Relaxed structures: Im-3m Nb(110) on R3m MoS2(0001)

6 cells of Nb(110) on 5 of MoS2(0001), with [1-1-1] along [10-10]; the film is strained by −1.6% and −3.5% in the plane and +4.3% along its normal. The learned potential PET-MAD placed the film on the substrate, for up to three pairs of terminations. DFT then relaxed up to 6 Å on each side of the interface, with the rest of the substrate held and the rest of the film rigid, and the same atoms of each slab alone.

The interface (Mo20Nb30S40), relaxed in r2SCAN+rVV10:
90
Lattice="0 5.5037 0 -7.9439 -2.7519 0 0 0 48" pbc="T T F"
S -6.357 -1.825 7.311
S -4.768 0.927 7.311
S -1.591 0.926 7.311
S -3.18 3.678 7.311
S -0.002 3.678 7.311
Mo -6.358 0.008 8.865
Mo -3.18 0.008 8.865
Mo -0.003 0.009 8.865
Mo -4.769 2.76 8.865
Mo -1.591 2.76 8.865
S -6.357 -1.824 10.419
S -4.768 0.927 10.419
S -1.591 0.928 10.419
S -3.179 3.679 10.419
S -0.002 3.679 10.419
S -6.355 0 13.454
S -3.178 0 13.454
S 0 0 13.454
S -4.766 2.752 13.454
S -1.589 2.752 13.454
Mo -4.766 -0.917 15.008
Mo -6.355 1.835 15.008
Mo -3.178 1.835 15.008
Mo 0 1.835 15.008
Mo -1.589 4.586 15.008
S -6.355 0 16.563
S -3.178 0 16.563
S 0 0 16.563
S -4.766 2.752 16.563
S -1.589 2.752 16.563
S -4.766 -0.917 19.657
S -6.355 1.835 19.657
S -3.178 1.835 19.657
S 0 1.835 19.657
S -1.589 4.586 19.657
Mo -6.355 -1.835 21.211
Mo -4.766 0.917 21.211
Mo -1.589 0.917 21.211
Mo -3.178 3.669 21.211
Mo 0 3.669 21.211
S -4.766 -0.917 22.766
S -6.355 1.835 22.766
S -3.178 1.835 22.766
S 0 1.835 22.766
S -1.589 4.586 22.766
S -0.038 3.669 25.736
S -6.351 -1.871 25.755
S -4.741 0.921 25.765
S -1.625 0.917 25.794
S -3.192 3.658 25.825
Mo -6.363 -0.009 27.25
Mo -3.193 -0.006 27.342
Mo -0.02 -0.005 27.293
Mo -4.784 2.732 27.349
Mo -1.586 2.744 27.328
S -7.915 0.916 28.843
S -6.404 -1.799 28.912
S -4.822 0.88 28.882
S -1.553 0.913 29.061
S -3.157 3.642 29.09
Nb -4.956 3.102 31.047
Nb -2.32 -0.54 31.135
Nb -7.596 -1.499 31.173
Nb -2.289 2.212 31.203
Nb -4.956 0.384 31.287
Nb -7.628 1.248 31.275
Nb -6.305 -0.571 33.621
Nb -1 0.351 33.605
Nb -3.637 1.294 33.599
Nb -6.263 2.195 33.625
Nb -1 3.109 33.622
Nb -3.651 4.035 33.587
Nb -7.617 -1.48 36.048
Nb -2.321 -0.563 36.048
Nb -4.969 0.354 36.048
Nb -7.617 1.272 36.048
Nb -2.321 2.189 36.048
Nb -4.969 3.106 36.048
Nb -6.294 -0.561 38.478
Nb -0.998 0.356 38.478
Nb -3.646 1.273 38.478
Nb -6.294 2.191 38.478
Nb -0.998 3.108 38.478
Nb -3.646 4.025 38.478
Nb -7.619 -1.482 40.783
Nb -2.323 -0.565 40.783
Nb -4.971 0.353 40.783
Nb -7.619 1.27 40.783
Nb -2.323 2.187 40.783
Nb -4.971 3.104 40.783

The strained slab of Im-3m Nb(110) alone (Nb30), relaxed in r2SCAN+rVV10:
30
Lattice="0 5.5037 0 -7.9439 -2.7519 0 0 0 23.04" pbc="T T F"
Nb -7.635 -1.495 6.721
Nb -2.338 -0.577 6.722
Nb -4.987 0.341 6.721
Nb -7.635 1.257 6.721
Nb -2.339 2.175 6.721
Nb -4.988 3.092 6.722
Nb -6.31 -0.576 9.084
Nb -1.014 0.342 9.084
Nb -3.662 1.259 9.084
Nb -6.31 2.176 9.084
Nb -1.014 3.094 9.084
Nb -3.662 4.011 9.084
Nb -7.633 -1.492 11.517
Nb -2.337 -0.575 11.517
Nb -4.985 0.342 11.517
Nb -7.633 1.26 11.517
Nb -2.337 2.177 11.517
Nb -4.985 3.094 11.517
Nb -6.311 -0.573 13.947
Nb -1.015 0.344 13.947
Nb -3.663 1.261 13.947
Nb -6.311 2.179 13.947
Nb -1.015 3.096 13.947
Nb -3.663 4.013 13.947
Nb -7.636 -1.494 16.252
Nb -2.34 -0.577 16.252
Nb -4.988 0.34 16.252
Nb -7.636 1.258 16.252
Nb -2.34 2.175 16.252
Nb -4.988 3.092 16.252
